Relaxed structures from a DFT study of these cases:
- an O vacancy with added 2 H near the interface of amorphous Al2O3 on bixbyite In2O3(001)
- an O vacancy near the interface of amorphous Al2O3 on bixbyite In2O3(001)

They can include metastable forms and reference structures, such as a clean host or a free molecule. Learned potentials proposed many of the starting structures, and made any amorphous part.

A periodic cell (Al44H2In48O137, charge +2), relaxed in HSE06:
231
Lattice="10.1571 0 0 0 10.1571 0 0 0 26.5713" pbc="T T T"
O 9.434 3.253 0.009
O 1.75 4.297 0.04
O 8.809 6.388 0.027
O 6.417 4.059 0.183
O 3.794 9.599 0.328
In 2.667 7.919 1.029
In 0.029 4.926 1.134
In 0.141 9.883 1.086
In 5.246 0.604 1.248
In 7.786 2.698 1.155
In 2.658 2.786 1.207
In 7.587 7.795 1.184
In 5.343 5.483 1.318
O 9.274 1.266 2.098
O 1.204 6.447 2.083
O 6.269 9.127 2.144
O 4.115 4.084 2.195
O 3.988 6.848 2.337
O 1.664 9.24 2.424
O 3.61 1.377 2.535
O 8.688 4.135 2.513
O 9.05 8.691 2.49
O 6.447 1.753 2.632
O 1.315 3.673 2.62
O 6.781 6.375 2.556
In 7.782 0.144 3.347
In 2.627 5.266 3.32
In 0.456 7.768 3.65
In 9.951 2.691 3.693
In 5.507 7.79 3.702
In 4.866 2.711 3.758
In 2.644 0.184 4.016
In 7.766 5.234 4.093
O 1.326 1.727 4.827
O 6.409 3.686 4.825
O 9.093 6.812 4.803
O 3.979 8.745 4.763
O 8.726 1.282 4.862
O 3.629 4.151 4.895
O 1.7 6.377 4.858
O 6.771 9.198 4.869
O 1.236 9.12 5.201
O 4.081 1.346 5.269
O 9.185 4.036 5.268
O 6.301 6.447 5.251
In 0.136 0.495 6.219
In 2.671 2.708 6.231
In 7.756 2.692 6.231
In 5.204 4.9 6.245
In 0.144 5.584 6.225
In 2.655 7.783 6.217
In 7.746 7.78 6.22
In 5.209 9.975 6.221
O 6.33 1.354 7.183
O 1.26 4.047 7.2
O 4.079 6.436 7.198
O 9.178 9.111 7.18
O 3.638 9.193 7.547
O 1.712 1.267 7.575
O 9.106 1.71 7.627
O 6.783 4.117 7.551
O 8.724 6.356 7.551
O 1.33 6.808 7.636
O 6.402 8.748 7.627
O 4.017 3.658 7.665
In 7.755 0.148 8.398
In 2.676 5.235 8.426
In 0.5 2.677 8.745
In 4.868 7.776 8.746
In 5.563 2.689 8.763
In 9.946 7.769 8.755
In 2.676 0.143 9.101
In 7.77 5.223 9.078
O 9.118 3.637 9.832
O 6.415 6.801 9.842
O 6.786 1.254 9.931
O 4.028 1.697 9.924
O 1.336 8.728 9.89
O 8.724 9.187 9.941
O 1.725 4.095 9.964
O 3.648 6.354 9.969
O 6.372 4.036 10.289
O 9.192 6.409 10.319
O 4.097 9.129 10.317
O 1.258 1.331 10.352
In 7.785 2.664 11.239
In 5.219 0.501 11.317
In 2.699 2.645 11.313
In 0.15 4.848 11.251
In 5.26 5.574 11.262
In 2.709 7.793 11.287
In 7.732 7.76 11.265
In 0.132 9.946 11.29
O 4.162 3.993 12.166
O 6.296 9.098 12.247
O 9.166 1.291 12.346
O 1.269 6.383 12.302
O 6.445 1.777 12.639
O 8.77 4.058 12.557
O 6.805 6.325 12.615
O 1.386 3.61 12.716
O 4.039 6.845 12.718
O 9.115 8.692 12.656
O 1.707 9.147 12.666
O 3.662 1.288 12.85
In 2.75 5.21 13.316
In 7.68 0.062 13.44
In 10.021 2.627 13.814
In 4.955 2.714 13.85
In 0.442 7.699 13.757
In 5.558 7.691 13.939
In 7.893 5.217 14.072
In 2.632 0.028 14.253
O 3.922 4.381 14.793
O 7.099 8.79 14.865
O 1.078 1.319 14.976
O 9.117 6.739 14.982
O 6.746 3.52 15.089
O 4.19 8.977 15.051
O 8.686 1.041 15.185
O 5.826 1.16 15.205
O 9.423 4.104 15.178
O 1.755 6.165 15.198
O 6.336 6.146 15.349
O 1.199 8.816 15.448
Al 7.276 1.939 15.77
Al 0.356 5.206 15.949
Al 10.14 0.07 15.998
Al 8.021 7.845 15.975
Al 4.784 0.1 16.132
O 3.359 1.16 16.247
O 1.641 3.852 16.325
Al 6.152 4.692 16.303
Al 3.153 4.809 16.324
Al 1.729 7.384 16.647
Al 1.895 2.078 16.667
O 9.207 8.901 16.867
O 4.686 4.047 17.116
O 0.234 6.446 17.29
O 0.654 0.979 17.381
O 7.282 2.021 17.529
O 7.529 4.755 17.501
O 2.935 6.173 17.494
O 7.175 7.512 17.509
O 5.601 9.838 17.64
O 1.505 8.553 18.087
Al 9.881 7.929 18.334
O 2.458 2.753 18.464
H 9.871 4.723 18.539
Al 4.178 3.185 18.565
Al 7.949 3.313 18.604
Al 7.57 6.167 18.563
Al 6.54 0.827 18.691
Al 5.945 8.272 18.663
O 9.755 3.788 18.778
Al 0.914 0.305 18.97
O 4.221 7.874 18.996
Al 3.293 6.115 19.345
O 5.082 1.829 19.367
Al 2.727 8.619 19.402
O 8.982 6.724 19.541
O 4.329 4.585 19.626
O 6.309 6.691 19.62
O 9.777 9.316 19.563
O 2.603 0.179 19.675
H 0.452 1.646 19.723
Al 1.192 3.32 19.683
O 6.924 9.517 19.662
O 6.881 4.045 19.801
O 7.879 1.803 19.894
O 1.988 4.873 20.19
O 2.12 7.27 20.316
Al 3.974 0.991 20.711
Al 5.903 5.371 20.728
Al 8.39 9.491 20.679
Al 6.42 2.681 20.953
Al 9.007 2.118 21.312
O 3.048 2.453 21.331
O 0.339 3.058 21.322
O 4.268 6.211 21.311
Al 3.663 4.239 21.386
Al 8.629 6.561 21.358
O 5.555 1.244 21.698
Al 1.692 6.088 21.669
O 5.384 3.933 21.838
O 7.977 8.19 21.836
O 3.742 9.478 21.779
O 9.143 0.447 21.895
O 7.292 5.596 21.884
O 10.109 5.912 22.143
O 7.743 2.903 22.183
Al 3.972 7.697 22.249
Al 1.632 2.839 22.541
O 2.402 4.566 22.631
O 1.444 1.014 22.918
O 2.395 7.297 22.913
Al 2.926 0.082 23.149
Al 6.986 4.226 23.19
Al 10.105 0.125 23.385
Al 6.966 8.262 23.367
Al 5.728 1.229 23.461
O 5.239 7.713 23.517
Al 10.083 4.976 23.727
O 6.866 10.012 23.948
O 0.719 3.355 24.043
O 0.104 8.637 23.962
O 4.07 1.05 24.052
O 6.162 2.755 24.2
O 8.466 4.702 24.255
O 6.146 5.367 24.277
O 7.972 7.389 24.483
Al 1.742 7.847 24.554
O 2.542 9.421 24.598
O 9.369 1.073 24.724
O 0.889 6.092 24.732
Al 4.894 6.429 24.932
O 4.065 4.694 25.31
Al 7.513 5.827 25.341
Al 7.856 0.351 25.38
Al 2.404 5.275 25.366
Al 9.464 7.823 25.443
Al 0.268 2.38 25.475
O 3.17 6.94 25.543
Al 5.243 3.359 25.577
Al 3.195 0.595 25.695
O 1.558 1.365 26.303
O 6.041 6.78 26.337
O 0.891 8.239 26.349
O 8.579 9.179 26.328
O 4.194 2.088 26.4
O 6.886 1.171 26.527

A periodic cell (Al44H2In48O137, charge +1, net moment 1 μB), relaxed in HSE06:
231
Lattice="10.1571 0 0 0 10.1571 0 0 0 26.5713" pbc="T T T"
O 9.647 3.198 0.006
O 6.637 4.069 0.156
O 2.092 4.538 0.171
O 3.864 9.339 0.358
In 0.174 4.933 1.016
In 2.595 7.733 1.015
In 0.196 9.815 1.095
In 7.94 2.703 1.194
In 2.739 2.781 1.198
In 5.309 5.41 1.196
In 7.625 7.725 1.191
In 5.226 0.484 1.332
O 9.301 1.231 2.103
O 1.187 6.409 2.135
O 6.321 9.071 2.146
O 4.236 3.988 2.213
O 3.984 6.745 2.314
O 1.691 9.142 2.433
O 8.81 4.152 2.492
O 6.759 6.303 2.509
O 9.077 8.652 2.483
O 3.642 1.308 2.57
O 6.5 1.699 2.605
O 1.395 3.621 2.614
In 2.671 5.213 3.322
In 7.829 0.116 3.36
In 10.012 2.689 3.699
In 0.478 7.738 3.679
In 5.517 7.723 3.68
In 4.925 2.66 3.774
In 2.659 0.14 4.022
In 7.798 5.214 4.054
O 4.007 8.705 4.745
O 1.361 1.706 4.836
O 6.457 3.664 4.816
O 9.104 6.797 4.804
O 8.765 1.276 4.863
O 3.671 4.121 4.896
O 1.733 6.344 4.867
O 6.788 9.17 4.853
O 6.331 6.422 5.23
O 1.257 9.104 5.216
O 4.106 1.321 5.281
O 9.219 4.03 5.259
In 0.162 0.495 6.236
In 2.701 2.698 6.242
In 7.79 2.694 6.237
In 5.233 4.891 6.244
In 0.162 5.578 6.236
In 2.682 7.765 6.222
In 7.76 7.771 6.221
In 5.237 9.958 6.218
O 6.353 1.357 7.173
O 1.285 4.046 7.205
O 4.108 6.433 7.192
O 9.186 9.118 7.171
O 3.65 9.199 7.537
O 1.726 1.28 7.581
O 9.131 1.726 7.637
O 6.811 4.125 7.552
O 8.742 6.361 7.552
O 1.343 6.812 7.639
O 6.416 8.749 7.619
O 4.041 3.664 7.665
In 7.762 0.167 8.403
In 2.696 5.245 8.437
In 0.509 2.706 8.768
In 5.587 2.708 8.776
In 4.871 7.795 8.755
In 9.96 7.789 8.763
In 2.689 0.17 9.106
In 7.777 5.254 9.095
O 6.426 6.833 9.835
O 6.805 1.297 9.927
O 4.027 1.742 9.924
O 9.129 3.677 9.862
O 1.339 8.767 9.879
O 8.736 9.217 9.927
O 1.721 4.135 9.976
O 3.647 6.393 9.958
O 6.377 4.077 10.296
O 9.202 6.444 10.324
O 4.096 9.164 10.307
O 1.266 1.372 10.35
In 5.208 0.547 11.314
In 2.692 2.699 11.339
In 7.799 2.728 11.271
In 0.156 4.897 11.296
In 5.264 5.623 11.281
In 2.692 7.834 11.294
In 7.736 7.803 11.279
In 0.126 10.008 11.296
O 4.142 4.06 12.169
O 6.3 9.156 12.214
O 1.253 6.444 12.335
O 9.185 1.386 12.364
O 6.43 1.832 12.611
O 8.773 4.138 12.628
O 6.809 6.38 12.607
O 9.105 8.784 12.633
O 1.687 9.204 12.647
O 1.384 3.676 12.749
O 4.04 6.898 12.679
O 3.636 1.34 12.837
In 7.679 0.152 13.415
In 2.752 5.294 13.388
In 4.944 2.777 13.827
In 0.407 7.753 13.783
In 10.006 2.753 13.894
In 5.519 7.766 13.923
In 2.564 0.092 14.249
In 7.897 5.324 14.151
O 3.953 4.375 14.823
O 8.945 6.988 14.871
O 6.981 8.975 14.857
O 1.066 1.423 15.039
O 4.167 9.106 14.981
O 6.737 3.605 15.062
O 8.675 1.137 15.186
O 5.808 1.302 15.179
O 2.119 6.304 15.234
O 9.381 4.18 15.325
O 6.178 6.202 15.284
O 1.124 8.911 15.425
Al 7.268 2.039 15.782
Al 7.975 8.057 15.914
Al 10.128 0.173 16.035
Al 4.767 0.221 16.054
Al 5.992 4.743 16.221
O 3.34 1.231 16.281
Al 3.102 4.997 16.279
O 1.667 3.913 16.392
Al 1.703 7.356 16.641
Al 1.901 2.138 16.72
Al 0.097 4.769 16.721
O 9.133 9.042 16.872
O 4.619 4.115 17.165
O 0.184 6.503 17.247
O 7.441 4.866 17.388
O 7.053 7.649 17.37
O 0.616 1.082 17.458
O 5.614 10.006 17.527
O 7.306 2.111 17.551
O 3.036 6.275 17.572
O 1.413 8.581 18.011
O 9.787 3.866 18.266
Al 9.805 8.08 18.299
Al 7.423 6.295 18.386
O 2.354 2.817 18.523
Al 7.998 3.497 18.464
Al 5.878 8.464 18.47
Al 4.079 3.236 18.588
Al 6.501 0.908 18.699
O 4.205 8.196 18.944
Al 0.832 0.532 19.104
O 5.918 6.486 19.236
Al 3.822 6.392 19.272
Al 2.597 8.678 19.295
O 4.976 1.859 19.393
O 8.743 6.929 19.425
Al 0.955 3.508 19.512
O 6.832 9.476 19.564
O 9.72 9.497 19.571
O 2.487 0.213 19.723
O 6.871 3.961 19.742
O 4.144 4.582 19.716
O 7.695 1.524 20.026
H 0.579 1.862 20.043
O 2.188 7.184 20.103
H 9.529 3.501 20.448
Al 5.859 5.304 20.635
Al 8.255 9.926 20.612
O 1.756 4.636 20.666
Al 3.894 0.992 20.762
Al 6.416 2.595 20.912
O 4.368 6.365 21.194
Al 8.467 6.817 21.233
Al 1.512 6.256 21.44
O 3.025 2.389 21.536
Al 3.541 4.183 21.469
O 5.496 1.211 21.721
Al 9.16 2.467 21.67
O 5.354 3.95 21.801
O 7.17 5.785 21.761
O 7.915 8.456 21.777
O 3.686 9.479 21.775
O 9.208 0.675 21.946
O 9.951 6.141 21.962
O 7.612 2.977 22.187
Al 3.945 7.728 22.182
O 0.157 3.348 22.732
O 2.307 7.282 22.727
O 1.479 0.921 23.021
Al 1.87 2.781 22.966
Al 6.749 4.233 23.144
O 2.774 4.439 23.076
Al 2.919 10.117 23.218
Al 6.975 8.369 23.308
Al 10.105 0.1 23.374
Al 9.86 4.984 23.404
Al 5.686 1.189 23.457
O 5.229 7.851 23.467
O 0.056 8.589 23.945
O 6.905 10.068 23.975
O 8.287 4.741 24.136
O 4.1 0.851 24.161
O 6.104 2.719 24.177
O 5.891 5.36 24.3
O 7.865 7.39 24.449
O 0.842 5.814 24.503
Al 1.713 7.585 24.473
O 2.553 9.194 24.623
O 1.752 2.981 24.739
O 9.454 1.058 24.781
Al 4.912 6.712 24.862
Al 2.448 4.773 24.955
O 3.186 6.623 25.223
Al 7.417 5.785 25.329
Al 7.886 0.413 25.39
Al 9.393 7.812 25.395
Al 0.484 2.166 25.605
O 4.262 4.317 25.631
Al 3.212 0.345 25.766
Al 5.534 2.947 25.804
O 6.014 6.816 26.316
O 0.879 8.002 26.286
O 8.571 9.202 26.335
O 6.844 1.36 26.425
O 4.237 1.845 26.516
O 8.774 6.36 26.53
O 1.576 1.039 26.555
